Relaxed crystal structures

Sr8Mn3N8 (C2/m), relaxed in r2SCAN:
{"group": "C2/m", "cell": {"a": 18.904, "b": 5.315, "c": 7.574, "beta": 106.83}, "sites": [["Sr", "4i", 0.0952, 0, 0.4716], ["Sr", "4i", 0.1686, 0, 0.9636], ["Sr", "4i", 0.3017, 0, 0.6926], ["Sr", "4i", 0.4707, 0, 0.2491], ["Mn", "2a", 0, 0, 0], ["Mn", "4i", 0.3118, 0, 0.2937], ["N", "4i", 0.0268, 0, 0.7785], ["N", "4i", 0.2254, 0, 0.3279], ["N", "4i", 0.3222, 0, 0.0768], ["N", "4i", 0.3919, 0, 0.4873]]}

Sr8Mn3N8 (C2/m), relaxed in r2SCAN+U:
{"group": "C2/m", "cell": {"a": 18.939, "b": 5.31, "c": 7.605, "beta": 106.91}, "sites": [["Sr", "4i", 0.0952, 0, 0.4709], ["Sr", "4i", 0.1688, 0, 0.9633], ["Sr", "4i", 0.3018, 0, 0.6914], ["Sr", "4i", 0.4706, 0, 0.2519], ["Mn", "2a", 0, 0, 0], ["Mn", "4i", 0.3116, 0, 0.2933], ["N", "4i", 0.0272, 0, 0.7775], ["N", "4i", 0.2242, 0, 0.3269], ["N", "4i", 0.3221, 0, 0.0758], ["N", "4i", 0.3921, 0, 0.4887]]}

Rb4IrO4 (C2/m), relaxed in r2SCAN:
{"group": "C2/m", "cell": {"a": 9.687, "b": 6.519, "c": 6.38, "beta": 106.66}, "sites": [["Rb", "4i", 0.1904, 0, 0.5906], ["Rb", "4i", 0.3792, 0, 0.1456], ["Ir", "2a", 0, 0, 0], ["O", "8j", 0.1072, 0.2074, 0.1919]]}

Mn4FeGa (Cmmm), relaxed in r2SCAN:
{"group": "Cmmm", "cell": {"a": 11.232, "b": 3.821, "c": 3.805}, "sites": [["Ga", "2a", 0, 0, 0], ["Fe", "2c", 0.5, 0, 0.5], ["Mn", "4g", 0.3345, 0, 0], ["Mn", "4h", 0.1659, 0, 0.5]]}
